Relaxed structures: amorphous Sn71Ga16Zn13 oxide

A learned potential made each cell by melting and quenching, and DFT then relaxed it at 0 K.

A cell of the glass, with its volume free (Ga6O66Sn26Zn5), relaxed in r2SCAN+rVV10:
103
Lattice="10.8633 0 0 0 10.8633 0 0 0 10.8633" pbc="T T T"
Sn 0.54 8.56 0.063
O 2.173 9.899 0.233
O 5.002 3.86 0.277
O 10.367 3.911 0.418
O 0.909 1.488 0.542
O 0.53 6.638 0.512
Sn 4.228 10.244 0.587
O 5.515 1.072 0.686
Ga 8.902 10.228 0.85
Ga 4.058 2.328 0.944
O 7.751 3.078 0.943
Ga 3.54 5.307 1.018
Ga 0.923 3.217 1.264
O 10.668 9.916 1.327
O 7.309 9.458 1.434
O 7.902 6.272 1.47
Sn 6.352 7.708 1.458
Sn 6.63 4.584 1.565
O 5.215 6.008 1.641
O 2.789 3.589 1.708
O 4.547 8.633 1.706
O 3.356 0.723 1.899
Sn 1.407 0.111 1.952
Sn 6.938 1.566 2.026
O 2.652 6.426 2.187
O 8.656 0.62 2.386
Zn 0.702 6.354 2.471
O 5.673 3.074 2.748
O 1.88 9.178 2.824
O 0.716 2.954 3.094
Ga 3.274 7.999 3.084
O 10.307 7.703 3.211
O 6.116 0.248 3.311
O 10.074 5.218 3.271
Zn 7.48 9.705 3.445
Sn 8.584 6.557 3.494
O 6.856 7.757 3.506
O 7.177 4.979 3.619
O 0.493 0.191 3.726
Zn 2.568 3.225 3.686
O 8.784 2.591 4.28
O 4.313 9.164 4.347
O 9.272 9.705 4.348
O 2.971 1.469 4.375
Sn 0.586 8.916 4.402
Sn 9.667 0.864 4.507
O 2.118 7.3 4.527
Sn 4.68 0.462 4.581
Sn 10.418 3.778 4.551
O 3.784 4.353 4.612
Sn 5.754 4.071 4.681
O 5.837 2.134 5.345
Sn 5.573 8.128 5.506
O 6.929 9.52 5.528
O 1.256 4.522 5.601
O 4.924 6.305 5.572
O 8.498 6.915 5.554
O 0.273 2.08 5.69
Sn 2.862 5.841 5.77
O 1.557 10.16 5.867
Ga 2.07 1.094 5.974
Sn 8.749 9.028 6.216
O 10.69 8.391 6.3
O 3.988 0.316 6.387
O 9.206 0.255 6.43
O 6.811 4.227 6.462
O 9.667 4.303 6.458
Sn 8.204 5.54 7.067
Sn 6.675 2.266 7.222
O 2.397 7.342 7.161
Sn 0.536 3.487 7.366
O 4.903 8.652 7.385
O 2.08 2.123 7.56
O 3.114 4.872 7.618
O 7.067 7.193 7.648
Sn 1.37 9.13 7.575
O 6.703 0.321 7.692
Sn 4.803 10.651 8.104
O 8.656 9.324 8.194
O 5.001 2.27 8.251
Sn 9.175 0.556 8.424
O 8.291 2.451 8.355
O 2.747 10.431 8.519
O 0.548 5.078 8.564
O 5.566 5.225 8.826
Sn 5.211 7.166 8.753
O 0.203 10.503 8.757
O 10.723 2.22 8.888
Sn 2.131 6.255 8.893
O 8.899 5.919 8.969
Sn 4.171 3.818 9.139
O 0.818 7.887 9.078
Sn 8.229 7.763 9.333
Sn 1.578 1.088 9.377
O 3.566 7.317 9.822
O 5.181 9.795 9.832
O 3.203 2.08 10.107
Zn 10.362 5.444 10.206
O 2.717 4.839 10.259
O 6.505 7.548 10.284
O 8.773 0.658 10.388
Zn 9.182 2.62 10.451
O 9.346 8.549 10.711

A cell of the glass, with its volume free (Ga6O65Sn26Zn4), relaxed in r2SCAN+rVV10:
101
Lattice="10.7996 0 0 0 10.7996 0 0 0 10.7996" pbc="T T T"
O 7.901 1.014 0.419
O 7.915 7.207 0.734
Sn 0.97 10.145 0.692
O 4.326 10.309 0.653
Ga 3.864 1.363 0.775
Zn 6.167 3.357 0.879
O 5.549 5.265 0.865
O 1.9 1.27 0.964
O 9.907 9.304 0.984
Zn 0.051 4.65 1.111
O 2.154 8.448 1.081
O 3.864 3.249 1.167
O 2.819 5.567 1.464
O 9.151 3.894 1.553
O 0.121 6.487 1.596
O 4.799 7.971 1.633
O 6.843 9.815 1.551
O 9.937 1.485 1.831
Sn 8.614 10.755 1.949
Sn 6.305 6.681 1.985
Sn 9.543 7.744 2.297
O 1.143 3.672 2.387
Sn 1.939 7.034 2.481
O 4.928 1.001 2.566
O 6.947 3.183 2.591
Sn 5.033 9.759 2.658
Sn 0.961 1.72 2.841
O 1.037 10.502 2.75
Sn 3.075 4.038 2.941
O 7.93 7.044 3.288
Sn 8.851 3.05 3.37
O 9.209 9.508 3.441
O 7.831 0.933 3.638
O 0.574 7.98 3.634
O 2.712 2.202 3.804
O 3.397 9.11 3.762
O 5.462 6.629 3.889
Sn 5.957 2.169 3.964
O 2.32 5.683 3.988
O 4.702 3.808 4.136
O 10.394 2.033 4.283
O 9.617 4.725 4.259
O 6.34 9.469 4.451
Sn 1.593 9.562 4.456
Zn 0.715 5.05 4.906
O 7.513 2.981 5.146
Sn 6.851 7.533 5.078
Sn 8.402 10.355 5.077
O 1.485 0.612 5.29
O 5.001 1.015 5.274
Zn 5.091 5.243 5.323
Ga 3.178 1.49 5.538
O 7.036 5.725 5.933
O 8.552 8.455 5.896
Ga 0.237 1.884 6.122
O 1.373 3.629 6.127
Sn 8.865 4.773 6.125
O 10.477 6.101 6.272
O 1.205 8.705 6.254
O 9.816 0.152 6.423
O 7.249 0.308 6.522
O 9.571 2.891 6.622
Sn 5.388 10.205 6.553
O 3.399 10.6 6.632
O 5.624 8.192 6.661
O 3.919 5.608 6.891
Ga 7.914 2.075 6.96
O 3.615 2.598 7.011
Sn 10.168 7.871 7.038
Ga 2.689 4.209 7.324
O 6.385 2.924 7.582
O 0.948 1.126 7.892
Ga 4.549 7.058 7.949
Sn 1.994 9.859 7.858
O 8.603 4.711 8.05
O 3.551 8.604 8.311
O 5.484 0.208 8.448
O 0.066 9.221 8.415
Sn 9.668 0.034 8.547
Sn 4.809 2.107 8.588
O 9.096 7.236 8.56
Sn 6.808 4.591 8.702
O 6.25 6.502 8.734
O 8.619 1.688 8.759
O 2.288 4.084 9.188
O 4.908 4.064 9.232
O 8.065 9.798 9.354
Sn 7.586 7.81 9.618
O 3.222 1.532 9.662
Sn 1.362 2.166 9.652
O 3.682 6.669 9.757
O 5.794 8.749 9.945
O 2.156 9.884 9.884
O 10.695 0.649 10.22
O 10.782 3.435 10.283
O 7.5 3.786 10.347
Sn 6.395 10.658 10.373
Sn 3.75 8.575 10.483
O 5.548 1.724 10.572
Sn 3.734 4.893 10.614
Sn 9.034 2.58 10.713

A cell of the glass, with its volume free (Ga6O64Sn25Zn5), relaxed in r2SCAN+rVV10:
100
Lattice="10.871 0 0 0 10.871 0 0 0 10.871" pbc="T T T"
O 9.851 2.735 0.227
O 2.316 4.123 0.201
O 7.97 6.549 0.466
Sn 3.079 7.687 0.643
O 2.96 0.86 0.898
O 9.62 9.171 0.85
Zn 0.413 4.342 0.96
Ga 2.821 2.697 1.279
O 7.046 3.153 1.341
O 6.851 8.672 1.292
O 1.736 9.255 1.324
O 7.774 0.23 1.372
Sn 8.63 1.944 1.536
O 5.744 5.831 1.704
O 10.307 0.515 2.216
O 1.244 2.982 2.171
O 4.221 8.467 2.163
Ga 6.428 10.211 2.233
O 2.334 6.754 2.371
Sn 7.324 6.962 2.443
O 4.203 2.959 2.517
O 10.603 5.359 2.522
Sn 3.03 10.172 2.57
Sn 5.935 4.061 2.752
Sn 9.407 9.684 2.782
O 4.905 0.114 2.874
O 9.457 2.739 3.138
O 9.019 7.722 3.128
O 7.646 5.12 3.43
Sn 0.476 1.739 3.461
Sn 0.502 6.958 3.464
O 2.39 0.914 3.581
O 0.282 8.977 3.733
Sn 3.925 7.216 3.829
O 7.615 10.1 3.779
Ga 4.339 1.625 3.853
O 4.741 5.266 4.011
O 6.144 7.75 3.966
Sn 9.481 4.49 4.068
O 5.997 2.598 4.304
O 3.253 9.117 4.421
O 2.02 6.469 4.835
O 0.458 3.39 4.891
O 10.531 0.822 5.039
O 10.245 6.074 4.992
Zn 1.825 4.622 5.196
Sn 7.136 8.873 5.376
Zn 10.764 9.804 5.54
O 4.106 0.948 5.592
O 8.853 3.227 5.675
O 4.245 6.98 5.906
Sn 7.039 2.45 6.006
O 3.404 3.811 5.979
Sn 4.924 5.115 6.034
O 9.023 8.97 5.953
O 6.803 4.538 6.259
Sn 3.547 9.92 6.274
Zn 9.789 7.297 6.407
O 7.643 0.668 6.526
Sn 10.481 2.256 6.493
O 5.569 9.429 6.528
O 1.539 10.011 6.483
O 6.893 7.191 6.735
Zn 2.313 7.052 6.848
O 1.518 1.847 7.121
Sn 3.499 2.145 7.128
O 0.576 7.628 7.339
O 5.561 2.522 7.407
Ga 7.597 5.662 7.556
O 10.137 0.601 7.796
O 9.34 5.985 7.761
Sn 5.24 7.747 7.838
O 3.408 8.482 7.77
Ga 1.111 0.181 7.927
O 3.449 0.283 8.027
O 10.403 3.483 8.007
O 4.855 5.619 8.046
Ga 8.328 0.379 8.228
O 1.956 5.526 8.239
Sn 0.175 6.447 8.901
O 3.579 2.823 8.987
O 7.868 2.09 9.085
O 7.397 4.68 9.188
O 7.652 9.933 9.209
Sn 5.893 2.532 9.427
O 6.506 7.439 9.391
Sn 9.208 3.701 9.497
Sn 3.333 4.767 9.479
O 9.897 8.159 9.467
O 1.399 10.57 9.673
Sn 3.578 0.045 10.04
O 5.378 0.851 10.216
O 10.39 5.161 10.261
O 4.137 6.376 10.447
O 1.389 7.399 10.379
Sn 8.07 8.476 10.441
O 4.025 9.082 10.408
O 5.178 4.064 10.462
Sn 6.194 5.801 10.576
Sn 0.404 9.139 10.639

A cell of the glass, with its volume free (Ga6O66Sn26Zn5), relaxed in r2SCAN+rVV10:
103
Lattice="10.8485 0 0 0 10.8485 0 0 0 10.8485" pbc="T T T"
Sn 1.666 4.848 0.095
O 6.908 7.262 0.173
Sn 7.051 3.357 0.419
O 8.214 9.769 0.363
Sn 2.845 1.822 0.597
Sn 0.56 10.291 0.687
Sn 2.911 7.478 0.791
O 3.506 5.52 0.982
O 8.841 3.903 1.21
O 1.107 6.545 1.199
Zn 10.472 2.731 1.263
O 10.069 0.76 1.446
O 6.214 4.869 1.428
O 9.08 7.193 1.518
Sn 8.001 0.349 1.658
O 4.357 2.605 1.709
O 1.551 3.511 1.691
O 2.097 0.386 1.78
O 5.99 0.074 2.049
Sn 7.123 6.653 2.074
O 3.447 8.532 2.411
O 0.674 9.11 2.376
O 7.294 2.254 2.453
Sn 4.521 4.639 2.486
Sn 10.731 7.171 2.706
O 6.971 8.479 2.944
O 10.327 5.15 3.022
Sn 5.171 9.346 3.034
Sn 8.64 3.781 3.196
O 5.246 6.496 3.207
O 10.28 2.644 3.298
Sn 5.289 1.584 3.372
Ga 2.204 9.962 3.386
O 7.815 5.596 3.633
O 3.948 10.801 3.62
O 8.637 10.757 3.606
Zn 10.437 0.764 3.661
Sn 1.203 4.435 3.706
O 5.618 3.588 3.863
O 3.198 4.656 3.987
O 1.365 6.536 4.036
O 1.264 0.401 4.444
O 9.966 8.046 4.36
Zn 8.253 8.884 4.504
O 3.713 2.175 4.722
O 6.279 0.994 4.981
O 5.121 8.933 5.039
Ga 8.004 0.74 5.246
Sn 5.427 6.932 5.192
O 2.128 8.938 5.168
O 1.048 3.199 5.288
O 8.58 3.724 5.264
Sn 4.509 3.786 5.593
O 7.308 7.481 5.649
Sn 8.313 5.751 5.66
Sn 0.589 7.482 5.704
Sn 2.24 1.505 5.778
O 9.66 1.298 5.873
O 10.231 5.815 5.935
Ga 10.168 3.099 6.034
O 5.955 5.167 5.999
O 8.186 9.993 6.239
O 3.888 7.061 6.415
Sn 3.629 9.118 6.514
O 3.813 0.387 6.936
O 5.654 2.806 7.046
O 3.18 3.904 7.038
Zn 10.347 10.675 7.138
O 10.746 8.793 7.203
O 1.434 6.638 7.327
O 1.194 1.147 7.379
Ga 7.025 9.535 7.534
O 7.981 5.513 7.612
O 10.692 3.696 7.731
Zn 3.114 5.713 7.716
O 5.278 8.935 7.896
Sn 6.447 4.277 8.246
O 2.527 9.061 8.243
O 6.743 0.39 8.338
Sn 4.99 1.425 8.339
O 8.173 3.024 8.293
O 5.088 5.754 8.69
O 9.918 0.856 8.818
Sn 0.827 7.845 8.804
O 7.63 8.268 8.772
Sn 0.641 2.254 8.944
Sn 9.356 4.743 8.933
Ga 8.195 1.344 9.043
Sn 5.833 7.452 9.327
O 10.008 6.599 9.472
O 5.638 2.938 9.677
Ga 3.448 9.726 9.683
O 2.199 6.467 9.761
O 3.991 0.625 9.948
O 2.463 3.222 9.94
O 7.577 4.835 9.963
O 10.565 9.015 10.124
O 10.767 3.817 10.264
O 1.25 0.998 10.365
Sn 8.798 8.041 10.495
O 4.451 8.318 10.485
O 7.738 1.54 10.818
O 2.101 9.141 10.814

A cell of the glass, with its volume free (Ga6O65Sn26Zn4), relaxed in r2SCAN+rVV10:
101
Lattice="10.8961 0 0 0 10.8961 0 0 0 10.8961" pbc="T T T"
Sn 5.134 2.667 0.318
O 0.369 1.773 0.352
O 1.956 4.162 0.62
O 4.27 6.353 0.617
O 5.838 0.741 0.764
O 6.714 3.69 0.853
O 1.882 8.486 0.924
O 10.692 6.122 0.994
O 6.819 7.568 0.995
O 4.616 9.057 0.98
Sn 2.116 2.225 1.264
Zn 9.633 1.191 1.397
Sn 7.615 9.357 1.538
O 2.81 0.44 1.751
O 8.097 5.424 1.872
O 4.06 2.874 2.043
Ga 0.971 4.952 1.954
Sn 3.494 7.521 2.044
Ga 1.725 9.887 2.135
O 9.266 8.563 2.165
Sn 4.597 10.563 2.308
O 9.361 2.884 2.437
Ga 7.66 3.612 2.444
O 0.168 10.739 2.371
O 8.426 0.102 2.534
Zn 6.363 6.294 2.533
Sn 9.462 6.659 2.645
O 2.088 6.261 2.705
O 1.174 3.145 2.819
O 6.302 9.65 3.077
O 3.134 9.204 3.169
O 6.746 2.197 3.258
O 10.711 5.236 3.529
O 4.825 6.965 3.46
O 6.263 4.554 3.703
Sn 4.93 2.859 3.935
Sn 10.205 9.903 3.931
O 4.89 0.756 4.004
O 10.632 7.804 4.005
Sn 7.039 0.397 4.138
Sn 10.484 3.021 4.103
Ga 1.047 6.579 4.213
O 7.962 6.762 4.191
O 10.083 1.13 4.889
O 3.303 3.304 4.887
O 8.484 9.822 4.962
O 0.991 9.874 5.01
O 8.98 3.846 5.168
Zn 4.33 6.888 5.241
Sn 7.304 4.951 5.442
O 2.227 6.219 5.45
Sn 7.423 8.196 5.543
O 0.581 3.688 5.824
O 7.327 1.294 5.855
O 5.904 9.366 5.957
O 5.887 3.79 6.273
O 6.351 6.587 6.251
Sn 2.359 3.108 6.608
Sn 9.052 0.893 6.696
Ga 9.993 4.316 6.904
Sn 1.356 10.271 6.875
O 3.863 7.42 6.966
O 8.382 5.214 7.148
O 3.392 10.35 7.107
O 1.686 1.335 7.227
O 8.525 8.019 7.207
Sn 1.994 6.606 7.361
O 10.313 10.402 7.533
Sn 4.838 9.059 7.646
O 3.989 2.453 7.719
O 9.602 2.561 7.742
O 2.985 4.829 7.672
O 0.072 5.779 7.75
O 1.346 8.432 7.771
Ga 7.472 6.588 8.099
Sn 5.475 3.813 8.195
O 7.953 10.753 8.161
Sn 3.376 0.807 8.714
O 6.274 8.051 8.772
Sn 9.075 9.117 8.818
O 1.137 3.339 8.867
O 5.201 10.724 8.956
O 6.526 5.311 9.099
O 6.222 2.378 9.408
O 3.746 8.37 9.382
O 1.803 10.634 9.361
O 1.715 6.421 9.62
O 8.621 7.035 9.584
Sn 10.309 2.585 9.671
Sn 2.522 4.516 9.675
Sn 6.983 0.57 9.793
Sn 10.466 6.275 9.816
Sn 1.816 8.712 9.829
O 4.433 4.207 9.941
O 10.678 8.426 9.889
O 9.567 4.432 10.007
O 8.768 1.495 10.449
O 3.338 1.92 10.463
Sn 5.321 7.697 10.506
O 7.901 9.779 10.508
Zn 7.745 4.906 10.645

A cell of the glass, with its volume free (Ga6O66Sn26Zn5), relaxed in r2SCAN+rVV10:
103
Lattice="10.9871 0 0 0 10.9871 0 0 0 10.9871" pbc="T T T"
Sn 7.478 1.667 0.026
O 4.396 3.331 0.018
Sn 1.162 10.595 0.043
O 5.585 0.703 0.187
O 4.438 9.12 0.159
O 6.356 5.301 0.501
Zn 10.838 7.926 0.543
O 1.702 8.697 0.501
O 10.303 9.896 0.471
O 0.84 1.485 0.674
O 3.59 6.142 0.787
O 8.002 10.945 0.95
O 1.626 4.12 1.126
Sn 8.581 4.505 1.129
O 8.485 6.498 1.081
Sn 3.39 8.041 1.465
O 7.202 2.959 1.616
Ga 4.834 0.056 1.725
O 10.237 3.443 1.745
Zn 2.266 2.413 1.827
Ga 5.099 5.677 1.866
O 3.955 1.658 2.255
O 10.632 7.434 2.35
O 3.605 9.906 2.403
O 5.082 7.383 2.599
Sn 5.602 2.651 2.852
O 7.581 8.827 2.86
O 6.182 0.606 3.001
O 4.688 4.348 2.981
Sn 8.693 7.207 2.976
Sn 8.015 10.744 2.968
O 9.721 0.737 3.139
O 9.243 5.151 3.127
O 2.498 7.776 3.289
Sn 0.043 4.111 3.488
O 1.555 2.799 3.68
O 7.132 6.136 3.749
O 0.914 9.837 3.909
Sn 0.669 7.684 4.046
O 6.914 3.095 4.339
Sn 2.97 9.606 4.288
Ga 5.827 7.43 4.368
Ga 8.104 4.595 4.51
O 0.788 5.699 4.534
O 9.738 7.714 4.747
Sn 10.471 10.973 4.806
O 3.425 0.462 4.884
O 9.783 3.613 5.031
O 8.508 10.428 5.084
O 4.558 8.756 5.188
Sn 2.313 2.033 5.359
O 0.249 1.494 5.803
O 4.103 3.076 5.758
O 5.185 6.239 5.764
O 7.063 7.949 5.769
O 2 8.348 5.81
Sn 6.296 3.065 6.244
O 7.602 4.717 6.27
Sn 8.82 8.74 6.278
O 5.988 1.102 6.393
Zn 0.838 5.81 6.524
O 10.647 9.716 6.455
Sn 3.824 7.466 6.669
O 2.723 5.8 6.827
Sn 10.145 2.919 6.94
O 1.705 3.146 6.939
Zn 4.233 0.44 6.999
O 8.235 2.191 7.03
O 2.255 0.25 7.147
Sn 6.825 6.36 7.138
O 8.751 7.063 7.45
Sn 3.468 4.09 7.517
O 10.479 4.816 7.512
O 5.521 4.272 7.638
Sn 1.288 9.275 7.612
Sn 7.321 0.517 7.779
O 0.545 7.352 7.911
O 8.215 9.743 7.911
O 5.386 7.479 8.099
O 3.236 8.787 8.158
O 3.78 2.154 8.331
O 5.457 10.763 8.472
Sn 1.735 1.554 8.635
O 10.765 2.119 8.717
Sn 10.025 6.317 8.81
O 7.252 5.657 9.079
O 0.639 10.464 9.094
O 3.853 5.156 9.264
Sn 5.089 9.028 9.336
O 8.332 0.623 9.514
O 6.352 2.471 9.485
O 1.79 3.428 9.643
Sn 5.744 4.411 9.737
O 9.572 7.871 10.028
Ga 4.461 1.673 10.051
O 2.837 0.585 10.158
O 6.957 8.763 10.195
Sn 8.726 9.754 10.206
O 10.427 5.248 10.462
O 8.889 3.142 10.625
Zn 7.34 6.955 10.597
Sn 0.093 3.289 10.794
Ga 2.922 4.554 10.842
